Relaxed structures from a DFT study of these cases:
- bis(cyclopentadienyl)dihydridomolybdenum adsorbed on bare C54-TiSi2(001)
- the reaction MoCp2H2 → MoH(C5H5)2* + H* (MoCp2H2 = bis(cyclopentadienyl)dihydridomolybdenum) on bare C54-TiSi2(001)
- the reaction MoCp2H2 → C10H11Mo* + H* (by C-H scission, with further changes of bonds; MoCp2H2 = bis(cyclopentadienyl)dihydridomolybdenum) on bare C54-TiSi2(001)
- the reaction MoCp2H2 → MoH2(C5H5)* + C5H5* (MoCp2H2 = bis(cyclopentadienyl)dihydridomolybdenum) on bare C54-TiSi2(001)

They can include metastable forms and reference structures, such as a clean host or a free molecule. Learned potentials proposed many of the starting structures, and made any amorphous part.

A slab (C10H12MoSi64Ti32), relaxed in r2SCAN+rVV10 with the first 48 atoms held:
119
Lattice="12.5473 0 0 -1.763 12.492 0 0 0 27.5" pbc="T T F"
Si 4.962 0.254 6
Ti 2.242 0.781 6
Si 12.07 1.307 6
Si 9.447 1.816 6
Ti 6.727 2.342 6
Si 4.008 2.869 6
Si 1.384 3.377 6
Ti 11.212 3.904 6
Si 8.493 4.43 6
Si 5.869 4.939 6
Ti 3.15 5.465 6
Si 0.43 5.992 6
Si 10.354 6.5 6
Ti 7.634 7.027 6
Si 4.915 7.553 6
Si 2.292 8.062 6
Ti -0.428 8.588 6
Si 9.4 9.115 6
Si 6.776 9.623 6
Ti 4.057 10.15 6
Si 1.338 10.676 6
Si -1.286 11.184 6
Ti 8.542 11.711 6
Si 5.822 12.238 6
Ti 0 0 8.127
Si 9.828 0.527 8.127
Si 7.204 1.035 8.127
Ti 4.485 1.562 8.127
Si 1.765 2.088 8.127
Si 11.689 2.596 8.127
Ti 8.97 3.123 8.127
Si 6.25 3.65 8.127
Si 3.627 4.158 8.127
Ti 0.907 4.684 8.127
Si 10.735 5.211 8.127
Si 8.112 5.719 8.127
Ti 5.392 6.246 8.127
Si 2.673 6.773 8.127
Si 0.049 7.281 8.127
Ti 9.877 7.808 8.127
Si 7.158 8.334 8.127
Si 4.534 8.842 8.127
Ti 1.814 9.369 8.127
Si -0.905 9.896 8.127
Si 9.019 10.404 8.127
Ti 6.299 10.93 8.127
Si 3.58 11.457 8.127
Si 0.956 11.965 8.127
Si 3.725 0.429 10.233
Si 0.784 1.112 10.238
Si 8.026 2.107 10.241
Si 1.843 5.726 10.245
Ti 11.645 6.253 10.232
Ti 3.603 7.809 10.239
Si 0.878 8.35 10.247
Si 5.365 9.891 10.248
Si 7.24 11.935 10.24
Ti 6.302 -0.001 10.294
Ti 10.738 1.564 10.34
Si 5.392 2.607 10.292
Si -0.044 3.725 10.3
Si 9.882 4.179 10.258
Ti 7.152 4.699 10.319
Si 4.43 5.246 10.308
Si 8.922 6.774 10.266
Si 6.319 7.302 10.264
Si 10.812 8.807 10.284
Ti 8.11 9.363 10.296
Si 2.748 10.37 10.329
Ti 0.018 10.956 10.334
Si 9.879 11.453 10.309
Ti 2.69 3.103 10.381
Si 2.259 0.692 12.018
Ti 8.544 0.78 12.309
Si 0.5 9.509 12.323
Si 5.119 11.111 12.328
Si 11.429 0.105 12.437
Si 5.651 1.405 12.369
Ti 0.361 2.423 12.427
Si 10.17 3.01 12.37
Si 7.645 3.2 12.373
Ti 4.99 3.968 12.423
Si 1.999 4.623 12.4
Ti 9.356 5.455 12.399
Si 6.635 6.166 12.395
Ti 1.332 7.062 12.377
Si 11.195 7.466 12.411
Si 8.568 7.96 12.396
Ti 5.86 8.632 12.395
Si 3.156 9.022 12.426
Ti 10.246 10.023 12.402
Si 7.645 10.828 12.373
Si -0.512 5.061 12.464
Si 4.032 6.598 12.45
Ti 2.426 11.585 12.651
Si 2.916 2.666 13.205
H -0.27 11.773 14.156
H 3.952 0.191 14.486
H 2.493 10.527 14.616
H 6.312 0.821 14.936
H 4.956 10.676 15.096
H 0.262 9.367 15.246
C 0.007 11.589 15.182
C 6.041 0.191 15.77
C 0.258 10.313 15.767
C 4.488 11.285 15.854
Mo 2.176 11.661 15.882
H 1.699 1.155 16.067
C 1.891 0.102 16.194
C 5.358 0.623 16.933
C 0.554 10.513 17.126
C 3.937 10.816 17.072
H 5.081 1.639 17.164
H 3.97 9.801 17.434
C 0.47 11.914 17.393
C 3.396 11.956 17.749
H 0.831 9.745 17.832
H 0.638 12.38 18.351
H 2.936 11.941 18.724

A slab (C10H12MoSi64Ti32), relaxed in r2SCAN+rVV10 with the first 48 atoms held:
119
Lattice="12.5473 0 0 -1.763 12.492 0 0 0 27.5" pbc="T T F"
Si 4.962 0.254 6
Ti 2.242 0.781 6
Si 12.07 1.307 6
Si 9.447 1.816 6
Ti 6.727 2.342 6
Si 4.008 2.869 6
Si 1.384 3.377 6
Ti 11.212 3.904 6
Si 8.493 4.43 6
Si 5.869 4.939 6
Ti 3.15 5.465 6
Si 0.43 5.992 6
Si 10.354 6.5 6
Ti 7.634 7.027 6
Si 4.915 7.553 6
Si 2.292 8.062 6
Ti -0.428 8.588 6
Si 9.4 9.115 6
Si 6.776 9.623 6
Ti 4.057 10.15 6
Si 1.338 10.676 6
Si -1.286 11.184 6
Ti 8.542 11.711 6
Si 5.822 12.238 6
Ti 0 0 8.127
Si 9.828 0.527 8.127
Si 7.204 1.035 8.127
Ti 4.485 1.562 8.127
Si 1.765 2.088 8.127
Si 11.689 2.596 8.127
Ti 8.97 3.123 8.127
Si 6.25 3.65 8.127
Si 3.627 4.158 8.127
Ti 0.907 4.684 8.127
Si 10.735 5.211 8.127
Si 8.112 5.719 8.127
Ti 5.392 6.246 8.127
Si 2.673 6.773 8.127
Si 0.049 7.281 8.127
Ti 9.877 7.808 8.127
Si 7.158 8.334 8.127
Si 4.534 8.842 8.127
Ti 1.814 9.369 8.127
Si -0.905 9.896 8.127
Si 9.019 10.404 8.127
Ti 6.299 10.93 8.127
Si 3.58 11.457 8.127
Si 0.956 11.965 8.127
Ti 11.659 6.245 10.241
Si 6.306 7.315 10.249
Ti 8.083 9.361 10.231
Si 9.865 11.407 10.229
Ti 4.53 12.489 10.239
Si 3.548 0.556 10.308
Si 0.932 1.061 10.299
Ti 10.755 1.557 10.34
Si 8.071 2.074 10.256
Si 5.454 2.556 10.271
Ti 2.71 3.126 10.332
Si -0.018 3.672 10.33
Si 9.889 4.189 10.256
Ti 7.193 4.692 10.323
Si 4.479 5.202 10.255
Si 1.84 5.706 10.252
Si 8.926 6.82 10.286
Ti 3.593 7.825 10.337
Si 0.888 8.33 10.258
Si 10.816 8.796 10.274
Si 5.344 9.934 10.277
Si 2.718 10.46 10.272
Ti 0.013 10.923 10.332
Si 7.231 11.909 10.282
Si 9.413 12.466 12.346
Ti 8.583 0.752 12.365
Si 5.814 1.258 12.365
Si 10.269 3.099 12.373
Si 7.725 3.194 12.39
Ti 5.048 3.918 12.371
Si 2.082 4.529 12.356
Ti 9.366 5.524 12.395
Si 6.665 6.187 12.363
Si 4.127 6.331 12.382
Ti 1.42 7.03 12.382
Si 11.234 7.474 12.425
Si 8.456 8.155 12.437
Ti 5.757 8.616 12.389
Si 3.075 9.336 12.384
Si 0.501 9.444 12.37
Ti 10.324 10.065 12.367
Si 7.627 10.543 12.447
Si 5.018 11.231 12.401
Si -0.614 12.276 12.408
Ti 0.474 2.317 12.512
Si -0.481 5.083 12.486
Ti 2.212 11.795 12.463
Si 3.265 2.008 12.631
H 3.981 3.086 13.68
H -0.626 11.9 14.146
H -0.333 2.798 14.215
Mo 2.093 0.799 14.447
H 2.81 11.297 14.474
C 0.35 2.232 14.926
C 2.116 11.951 15.026
H 4.99 1.398 15.102
H 11.475 0.525 15.345
C 4.174 0.793 15.465
H 1.536 4.02 15.619
C 12.081 1.325 15.747
H 0.551 10.517 15.721
C 1.009 11.491 15.802
C 0.907 3.185 15.895
C 3.259 1.135 16.49
C 2.385 0.034 16.687
H 3.215 2.076 17.011
C 12.166 1.713 17.065
C 0.467 2.858 17.154
H 1.554 0.002 17.372
H 11.693 1.218 17.902
H 0.741 3.363 18.071

A slab (C10H12MoSi64Ti32), relaxed in r2SCAN+rVV10 with the first 48 atoms held:
119
Lattice="12.5473 0 0 -1.763 12.492 0 0 0 27.5" pbc="T T F"
Si 4.962 0.254 6
Ti 2.242 0.781 6
Si 12.07 1.307 6
Si 9.447 1.816 6
Ti 6.727 2.342 6
Si 4.008 2.869 6
Si 1.384 3.377 6
Ti 11.212 3.904 6
Si 8.493 4.43 6
Si 5.869 4.939 6
Ti 3.15 5.465 6
Si 0.43 5.992 6
Si 10.354 6.5 6
Ti 7.634 7.027 6
Si 4.915 7.553 6
Si 2.292 8.062 6
Ti -0.428 8.588 6
Si 9.4 9.115 6
Si 6.776 9.623 6
Ti 4.057 10.15 6
Si 1.338 10.676 6
Si -1.286 11.184 6
Ti 8.542 11.711 6
Si 5.822 12.238 6
Ti 0 0 8.127
Si 9.828 0.527 8.127
Si 7.204 1.035 8.127
Ti 4.485 1.562 8.127
Si 1.765 2.088 8.127
Si 11.689 2.596 8.127
Ti 8.97 3.123 8.127
Si 6.25 3.65 8.127
Si 3.627 4.158 8.127
Ti 0.907 4.684 8.127
Si 10.735 5.211 8.127
Si 8.112 5.719 8.127
Ti 5.392 6.246 8.127
Si 2.673 6.773 8.127
Si 0.049 7.281 8.127
Ti 9.877 7.808 8.127
Si 7.158 8.334 8.127
Si 4.534 8.842 8.127
Ti 1.814 9.369 8.127
Si -0.905 9.896 8.127
Si 9.019 10.404 8.127
Ti 6.299 10.93 8.127
Si 3.58 11.457 8.127
Si 0.956 11.965 8.127
Ti -0.876 6.244 10.239
Ti 8.086 9.369 10.247
Ti 4.514 12.49 10.247
Si 3.527 0.576 10.28
Si 0.891 1.116 10.291
Ti 10.747 1.56 10.339
Si 8.064 2.053 10.26
Si 5.434 2.541 10.283
Ti 2.709 3.124 10.251
Si -0.023 3.661 10.346
Si 9.889 4.187 10.25
Si 4.485 5.183 10.258
Si 1.856 5.669 10.282
Si 8.932 6.825 10.287
Si 6.301 7.318 10.259
Ti 3.604 7.805 10.348
Si 0.903 8.307 10.261
Si 10.824 8.788 10.289
Si 5.351 9.947 10.288
Si 2.727 10.436 10.258
Ti 0.023 10.936 10.331
Si 9.887 11.422 10.251
Si 7.245 11.913 10.287
Ti 7.182 4.682 10.35
Si -0.523 12.431 12.35
Si 11.245 0.019 12.362
Ti 8.587 0.727 12.38
Si 3.225 1.894 12.415
Si 10.231 3.074 12.359
Si 7.713 3.159 12.404
Ti 5.054 3.869 12.373
Si 2.252 4.373 12.422
Si -0.459 5.064 12.432
Ti 9.346 5.51 12.375
Si 6.669 6.221 12.395
Si 4.153 6.287 12.398
Ti 1.441 6.99 12.376
Ti 5.758 8.639 12.384
Si 3.062 9.322 12.391
Si 0.547 9.429 12.394
Ti 10.419 10.107 12.379
Ti 2.174 11.747 12.379
Si 5.844 1.171 12.474
Si 11.245 7.435 12.457
Si 8.521 8.189 12.471
Si 7.668 10.535 12.479
Si 4.907 11.308 12.469
Ti 0.402 2.398 12.632
H 11.832 1.934 14.663
H 1.232 2.756 14.736
H 2.384 0.547 14.921
H 10.651 4.149 14.927
H 10.703 12.002 14.951
H 0.569 5.152 15.059
C 0.404 0 15.781
C 1.71 0.551 15.763
C 11.302 4.096 15.786
C 0.066 4.63 15.858
Mo 0.221 2.309 16.084
C 12.364 0.261 17.041
C 1.964 1.166 17.014
C 11.007 3.437 17.005
C 0.616 4.312 17.121
H 2.887 1.631 17.317
H 10.07 2.973 17.267
H 9.624 12.432 17.364
H 1.588 4.608 17.483
C 0.791 0.973 17.812
C -0.387 3.585 17.841
H 0.679 1.27 18.841
H -0.307 3.25 18.861

A slab (C10H12MoSi64Ti32), relaxed in r2SCAN+rVV10 with the first 48 atoms held:
119
Lattice="12.5473 0 0 -1.763 12.492 0 0 0 27.5" pbc="T T F"
Si 4.962 0.254 6
Ti 2.242 0.781 6
Si 12.07 1.307 6
Si 9.447 1.816 6
Ti 6.727 2.342 6
Si 4.008 2.869 6
Si 1.384 3.377 6
Ti 11.212 3.904 6
Si 8.493 4.43 6
Si 5.869 4.939 6
Ti 3.15 5.465 6
Si 0.43 5.992 6
Si 10.354 6.5 6
Ti 7.634 7.027 6
Si 4.915 7.553 6
Si 2.292 8.062 6
Ti -0.428 8.588 6
Si 9.4 9.115 6
Si 6.776 9.623 6
Ti 4.057 10.15 6
Si 1.338 10.676 6
Si -1.286 11.184 6
Ti 8.542 11.711 6
Si 5.822 12.238 6
Ti 0 0 8.127
Si 9.828 0.527 8.127
Si 7.204 1.035 8.127
Ti 4.485 1.562 8.127
Si 1.765 2.088 8.127
Si 11.689 2.596 8.127
Ti 8.97 3.123 8.127
Si 6.25 3.65 8.127
Si 3.627 4.158 8.127
Ti 0.907 4.684 8.127
Si 10.735 5.211 8.127
Si 8.112 5.719 8.127
Ti 5.392 6.246 8.127
Si 2.673 6.773 8.127
Si 0.049 7.281 8.127
Ti 9.877 7.808 8.127
Si 7.158 8.334 8.127
Si 4.534 8.842 8.127
Ti 1.814 9.369 8.127
Si -0.905 9.896 8.127
Si 9.019 10.404 8.127
Ti 6.299 10.93 8.127
Si 3.58 11.457 8.127
Si 0.956 11.965 8.127
Si 8.074 2.048 10.229
Si 1.838 5.709 10.25
Ti 11.653 6.252 10.232
Ti 8.098 9.363 10.234
Ti 6.278 0.001 10.316
Si 3.582 0.559 10.344
Si 0.922 1.014 10.253
Ti 10.782 1.56 10.333
Si 5.427 2.561 10.33
Ti 2.676 3.115 10.319
Si -0.03 3.717 10.274
Si 9.873 4.196 10.252
Ti 7.19 4.691 10.34
Si 4.486 5.185 10.297
Si 8.927 6.822 10.278
Si 6.295 7.316 10.251
Ti 3.606 7.809 10.318
Si 0.897 8.313 10.257
Si 10.834 8.794 10.276
Si 5.356 9.938 10.276
Si 2.738 10.431 10.29
Ti 0.025 10.908 10.284
Si 9.879 11.396 10.25
Si 7.257 11.902 10.279
Ti 0.273 2.323 12.316
Si 7.761 3.141 12.308
Si 2.073 4.506 12.345
Ti 8.749 0.787 12.364
Si 10.245 3.136 12.401
Ti 9.352 5.537 12.373
Si 6.633 6.209 12.359
Si 4.08 6.347 12.43
Ti 1.403 7.014 12.397
Si 11.245 7.434 12.434
Si 8.511 8.168 12.438
Ti 5.783 8.617 12.39
Si 3.081 9.241 12.389
Si 0.568 9.479 12.363
Ti 10.422 10.073 12.39
Si -0.547 12.308 12.372
Si 9.555 12.485 12.394
Si 2.846 1.67 12.498
Ti 4.978 3.879 12.493
Si -0.509 5.043 12.452
Si 7.701 10.544 12.457
Si 5.168 11.177 12.45
Ti 2.283 11.736 12.478
H 4.785 2.066 12.656
Si 6.236 0.954 12.79
H 3.652 3.304 13.96
H 6.061 4.323 14.146
Mo 4.452 1.749 14.345
H 1.93 11.186 14.563
C 5.8 3.57 14.948
C 2.114 12.159 15.048
H 7.832 2.555 15.059
H 1.812 0.541 15.168
C 2.844 0.577 15.479
C 7.07 3.129 15.566
H 4.254 11.98 15.707
C 3.305 12.486 15.787
H 4.189 4.84 15.899
C 5.129 4.323 16.027
C 3.414 1.457 16.436
C 4.773 1.098 16.612
H 2.913 2.278 16.924
C 7.1 3.537 16.866
H 5.486 1.633 17.22
C 5.895 4.279 17.152
H 7.883 3.319 17.581
H 5.647 4.719 18.109

A slab (C10H12MoSi64Ti32), relaxed in r2SCAN+rVV10 with the first 48 atoms held:
119
Lattice="12.5473 0 0 -1.763 12.492 0 0 0 27.5" pbc="T T F"
Si 4.962 0.254 6
Ti 2.242 0.781 6
Si 12.07 1.307 6
Si 9.447 1.816 6
Ti 6.727 2.342 6
Si 4.008 2.869 6
Si 1.384 3.377 6
Ti 11.212 3.904 6
Si 8.493 4.43 6
Si 5.869 4.939 6
Ti 3.15 5.465 6
Si 0.43 5.992 6
Si 10.354 6.5 6
Ti 7.634 7.027 6
Si 4.915 7.553 6
Si 2.292 8.062 6
Ti -0.428 8.588 6
Si 9.4 9.115 6
Si 6.776 9.623 6
Ti 4.057 10.15 6
Si 1.338 10.676 6
Si -1.286 11.184 6
Ti 8.542 11.711 6
Si 5.822 12.238 6
Ti 0 0 8.127
Si 9.828 0.527 8.127
Si 7.204 1.035 8.127
Ti 4.485 1.562 8.127
Si 1.765 2.088 8.127
Si 11.689 2.596 8.127
Ti 8.97 3.123 8.127
Si 6.25 3.65 8.127
Si 3.627 4.158 8.127
Ti 0.907 4.684 8.127
Si 10.735 5.211 8.127
Si 8.112 5.719 8.127
Ti 5.392 6.246 8.127
Si 2.673 6.773 8.127
Si 0.049 7.281 8.127
Ti 9.877 7.808 8.127
Si 7.158 8.334 8.127
Si 4.534 8.842 8.127
Ti 1.814 9.369 8.127
Si -0.905 9.896 8.127
Si 9.019 10.404 8.127
Ti 6.299 10.93 8.127
Si 3.58 11.457 8.127
Si 0.956 11.965 8.127
Ti 6.276 0.001 10.247
Ti 2.702 3.115 10.249
Si 4.497 5.166 10.246
Ti 8.071 9.378 10.247
Si 2.708 10.451 10.248
Si 3.54 0.576 10.285
Si 0.928 1.052 10.256
Ti 10.756 1.564 10.338
Si 8.062 2.045 10.26
Si 5.436 2.541 10.286
Si -0.034 3.658 10.256
Si 9.889 4.174 10.267
Si 1.843 5.673 10.325
Ti 11.658 6.249 10.299
Si 8.931 6.837 10.28
Si 6.289 7.314 10.262
Ti 3.597 7.806 10.349
Si 0.904 8.294 10.291
Si 10.823 8.833 10.26
Si 5.347 9.951 10.287
Ti 0.026 10.926 10.333
Si 9.854 11.439 10.255
Si 7.245 11.922 10.289
Ti 7.196 4.686 10.353
Si -0.272 4.868 12.348
Si 4.109 6.258 12.346
Si 11.288 0.088 12.375
Ti 8.588 0.725 12.393
Ti 0.401 2.348 12.384
Si 7.704 3.145 12.396
Si 10.228 3.073 12.417
Ti 5.022 3.848 12.382
Ti 9.311 5.504 12.352
Si 6.634 6.202 12.407
Si 11.022 7.618 12.367
Ti 5.778 8.646 12.372
Si 0.56 9.438 12.399
Si 3.108 9.373 12.355
Ti 10.399 10.151 12.39
Ti 2.182 11.762 12.388
Si -0.498 12.401 12.38
Si 5.842 1.185 12.467
Si 3.131 1.91 12.456
Si 2.323 4.247 12.509
Ti 1.434 6.979 12.502
Si 8.483 8.214 12.491
Si 7.684 10.563 12.467
Si 4.909 11.328 12.486
H 1.446 7.122 14.547
H 3.817 8.017 14.581
H 11.612 6.196 14.723
H 0.665 4.162 15.474
H 4.134 5.524 15.531
C 3.649 7.705 15.601
C -0.519 6.05 15.707
C 0.359 4.992 16.091
C 3.771 6.373 16.088
H 0.916 8.455 16.153
Mo 1.563 6.912 16.287
H 3.019 9.609 16.549
C 3.211 8.552 16.64
C -0.733 6.906 16.809
H 11.207 7.796 16.804
C 0.684 5.221 17.464
C 3.398 6.416 17.468
C 3.035 7.763 17.805
C 0.02 6.414 17.902
H 1.296 4.582 18.079
H 3.427 5.585 18.153
H 2.729 8.124 18.774
H 0.059 6.845 18.89

A slab (C10H12MoSi64Ti32), relaxed in r2SCAN+rVV10 with the first 48 atoms held:
119
Lattice="12.5473 0 0 -1.763 12.492 0 0 0 27.5" pbc="T T F"
Si 4.962 0.254 6
Ti 2.242 0.781 6
Si 12.07 1.307 6
Si 9.447 1.816 6
Ti 6.727 2.342 6
Si 4.008 2.869 6
Si 1.384 3.377 6
Ti 11.212 3.904 6
Si 8.493 4.43 6
Si 5.869 4.939 6
Ti 3.15 5.465 6
Si 0.43 5.992 6
Si 10.354 6.5 6
Ti 7.634 7.027 6
Si 4.915 7.553 6
Si 2.292 8.062 6
Ti -0.428 8.588 6
Si 9.4 9.115 6
Si 6.776 9.623 6
Ti 4.057 10.15 6
Si 1.338 10.676 6
Si -1.286 11.184 6
Ti 8.542 11.711 6
Si 5.822 12.238 6
Ti 0 0 8.127
Si 9.828 0.527 8.127
Si 7.204 1.035 8.127
Ti 4.485 1.562 8.127
Si 1.765 2.088 8.127
Si 11.689 2.596 8.127
Ti 8.97 3.123 8.127
Si 6.25 3.65 8.127
Si 3.627 4.158 8.127
Ti 0.907 4.684 8.127
Si 10.735 5.211 8.127
Si 8.112 5.719 8.127
Ti 5.392 6.246 8.127
Si 2.673 6.773 8.127
Si 0.049 7.281 8.127
Ti 9.877 7.808 8.127
Si 7.158 8.334 8.127
Si 4.534 8.842 8.127
Ti 1.814 9.369 8.127
Si -0.905 9.896 8.127
Si 9.019 10.404 8.127
Ti 6.299 10.93 8.127
Si 3.58 11.457 8.127
Si 0.956 11.965 8.127
Si 0.882 1.066 10.249
Ti 2.668 3.128 10.227
Si 9.876 4.221 10.224
Ti -0.873 6.259 10.228
Si 0.907 8.293 10.248
Ti 8.09 9.372 10.247
Si 3.516 0.578 10.264
Ti 10.766 1.575 10.329
Si 8.044 2.054 10.314
Si 5.426 2.577 10.314
Si -0.028 3.708 10.279
Ti 7.193 4.681 10.338
Si 4.479 5.16 10.27
Si 1.867 5.671 10.28
Si 8.935 6.825 10.273
Si 6.324 7.281 10.263
Ti 3.608 7.792 10.338
Si 10.819 8.795 10.289
Si 5.366 9.896 10.25
Si 2.72 10.411 10.261
Ti 0.022 10.923 10.339
Si 9.866 11.433 10.255
Si 7.23 11.938 10.334
Ti 4.49 12.483 10.314
Si 10.373 3.196 12.321
Si 5.053 11.058 12.34
Ti 2.099 11.714 12.333
Si 11.23 0.043 12.351
Si 3.094 1.907 12.405
Ti 0.397 2.391 12.37
Si 7.839 3.337 12.438
Si 2.259 4.331 12.422
Si -0.419 5.086 12.449
Ti 9.424 5.557 12.363
Si 6.701 6.153 12.379
Si 4.134 6.295 12.378
Ti 1.453 6.973 12.384
Si 11.289 7.466 12.44
Si 8.52 8.153 12.432
Ti 5.777 8.577 12.385
Si 3.036 9.289 12.402
Si 0.521 9.371 12.382
Ti 10.399 10.11 12.388
Si -0.537 12.449 12.378
Ti 8.466 0.743 12.537
Si 5.56 1.262 12.46
Ti 5.004 3.87 12.472
Si 7.661 10.518 12.515
H 7.077 0.444 13.918
H 9.649 0.966 14.152
H 7.86 3.54 14.185
Mo 6.858 2.153 14.4
H 4.429 4.134 14.683
C 8.993 1.378 14.981
H 3.974 1.507 15.064
C 5.115 3.429 15.169
H 10.088 3.362 15.171
C 4.818 2.052 15.458
C 9.777 2.443 15.649
H 6.632 11.868 15.847
C 8.87 0.333 16.016
C 6.244 3.789 15.971
H 6.713 4.761 15.998
C 5.772 1.58 16.399
C 6.652 2.65 16.701
H 5.833 0.582 16.803
C 10.023 2.076 16.937
C 9.46 0.765 17.165
H 7.526 2.588 17.33
H 10.534 2.673 17.68
H 9.498 0.226 18.102

A slab (C10H12MoSi64Ti32, net moment 1.1 μB), relaxed in r2SCAN+rVV10 with the first 48 atoms held:
119
Lattice="12.5473 0 0 -1.763 12.492 0 0 0 27.5" pbc="T T F"
Si 4.962 0.254 6
Ti 2.242 0.781 6
Si 12.07 1.307 6
Si 9.447 1.816 6
Ti 6.727 2.342 6
Si 4.008 2.869 6
Si 1.384 3.377 6
Ti 11.212 3.904 6
Si 8.493 4.43 6
Si 5.869 4.939 6
Ti 3.15 5.465 6
Si 0.43 5.992 6
Si 10.354 6.5 6
Ti 7.634 7.027 6
Si 4.915 7.553 6
Si 2.292 8.062 6
Ti -0.428 8.588 6
Si 9.4 9.115 6
Si 6.776 9.623 6
Ti 4.057 10.15 6
Si 1.338 10.676 6
Si -1.286 11.184 6
Ti 8.542 11.711 6
Si 5.822 12.238 6
Ti 0 0 8.127
Si 9.828 0.527 8.127
Si 7.204 1.035 8.127
Ti 4.485 1.562 8.127
Si 1.765 2.088 8.127
Si 11.689 2.596 8.127
Ti 8.97 3.123 8.127
Si 6.25 3.65 8.127
Si 3.627 4.158 8.127
Ti 0.907 4.684 8.127
Si 10.735 5.211 8.127
Si 8.112 5.719 8.127
Ti 5.392 6.246 8.127
Si 2.673 6.773 8.127
Si 0.049 7.281 8.127
Ti 9.877 7.808 8.127
Si 7.158 8.334 8.127
Si 4.534 8.842 8.127
Ti 1.814 9.369 8.127
Si -0.905 9.896 8.127
Si 9.019 10.404 8.127
Ti 6.299 10.93 8.127
Si 3.58 11.457 8.127
Si 0.956 11.965 8.127
Ti 6.274 0.009 10.229
Si 8.046 2.083 10.229
Si 1.84 5.724 10.249
Si 8.942 6.781 10.248
Si 6.283 7.323 10.248
Ti 3.597 7.831 10.24
Si 10.8 8.842 10.238
Si 9.837 11.456 10.235
Si 7.212 11.966 10.24
Si 3.569 0.509 10.326
Si 0.958 0.988 10.301
Ti 10.762 1.548 10.303
Ti 2.706 3.121 10.336
Si 0.011 3.609 10.278
Si 9.915 4.12 10.251
Ti 7.202 4.697 10.31
Ti 11.662 6.227 10.327
Si 0.88 8.35 10.268
Ti 8.081 9.366 10.301
Si 5.328 9.944 10.277
Si 2.752 10.411 10.296
Ti 0.008 10.911 10.281
Si 5.436 2.626 10.372
Si 4.48 5.216 10.393
Si 7.701 3.211 12.314
Ti 9.465 5.456 12.31
Si 6.656 6.197 12.33
Ti 10.224 10.112 12.331
Si 11.216 0.09 12.37
Ti 8.562 0.795 12.362
Si 5.926 1.215 12.435
Ti 0.582 2.306 12.429
Si 10.291 2.977 12.401
Si 2.309 4.632 12.353
Si -0.311 4.763 12.399
Ti 1.326 7.026 12.378
Si 11.125 7.7 12.359
Si 8.585 7.908 12.398
Ti 5.833 8.651 12.389
Si 3.142 9.087 12.416
Si 0.533 9.534 12.368
Si 7.521 10.802 12.353
Si 4.987 11.272 12.407
Si 3.361 1.787 12.463
Si 4.039 6.674 12.458
Ti 2.27 11.718 12.526
Si -0.574 12.125 12.469
Ti 5.142 4.074 12.902
H 1.536 2.303 14.156
H 3.805 0.054 14.284
Mo 2.147 0.655 14.354
C 6.383 3.652 14.934
C 6.064 5.036 14.935
H 5.068 1.851 15.043
C 5.172 2.924 14.999
H 7.376 3.231 14.986
C 4.104 3.851 15.041
C 4.654 5.152 15.009
H 6.772 5.849 15.007
H 3.059 3.596 15.126
H 4.1 6.075 15.085
H -1.413 10.758 15.165
H 11.891 0.731 15.574
C -0.888 11.597 15.597
C 0.337 0.398 15.831
H 1.111 10.731 16.061
C 0.439 11.574 16.091
C 1.341 1.17 16.496
C 2.487 0.365 16.662
H 1.238 2.197 16.808
H 3.414 0.662 17.127
